Relaxed crystal structures

YSBr (Pmmn), relaxed in r2SCAN:
{"group": "Pmmn", "origin": 2, "cell": {"a": 5.364, "b": 4.074, "c": 8.493}, "sites": [["Y", "2b", 0.25, 0.75, 0.1353], ["S", "2a", 0.25, 0.25, 0.9187], ["Br", "2a", 0.25, 0.25, 0.3647]]}

ScSCl (Pmmn), relaxed in r2SCAN:
{"group": "Pmmn", "origin": 2, "cell": {"a": 5.103, "b": 3.69, "c": 7.709}, "sites": [["Sc", "2b", 0.25, 0.75, 0.1359], ["S", "2a", 0.25, 0.25, 0.9024], ["Cl", "2a", 0.25, 0.25, 0.356]]}

AcTeBr (Pmmn), relaxed in r2SCAN:
{"group": "Pmmn", "origin": 2, "cell": {"a": 6.479, "b": 4.792, "c": 8.479}, "sites": [["Ac", "2b", 0.25, 0.75, 0.1752], ["Te", "2a", 0.25, 0.25, 0.8994], ["Br", "2a", 0.25, 0.25, 0.4044]]}

AcTeBr (P21/c), relaxed in r2SCAN:
{"group": "P2_1/c", "cell": {"a": 7.744, "b": 7.9, "c": 8.186, "beta": 101.8}, "sites": [["Ac", "4e", 0.2972, 0.0546, 0.2049], ["Te", "4e", 0.4249, 0.7553, 0.4855], ["Br", "4e", 0.0561, 0.3223, 0.3552]]}

AcSeBr (P21/c), relaxed in r2SCAN:
{"group": "P2_1/c", "cell": {"a": 7.648, "b": 7.569, "c": 7.709, "beta": 101.68}, "sites": [["Ac", "4e", 0.3105, 0.0392, 0.2071], ["Se", "4e", 0.4451, 0.754, 0.4883], ["Br", "4e", 0.056, 0.3208, 0.3464]]}

ScSBr (P42/mmc), relaxed in r2SCAN:
{"group": "P4_2/mmc", "cell": {"a": 7.699, "c": 5.133}, "sites": [["Sc", "4j", 0.2481, 0, 0], ["S", "4l", 0.2271, 0, 0.5], ["Br", "4k", 0.2365, 0.5, 0.5]]}

ScSBr (Cmcm), relaxed in r2SCAN:
{"group": "Cmcm", "cell": {"a": 3.765, "b": 18.23, "c": 5.096}, "sites": [["Sc", "4c", 0, 0.6929, 0.25], ["S", "4c", 0, 0.2893, 0.25], ["Br", "4c", 0, 0.0898, 0.25]]}
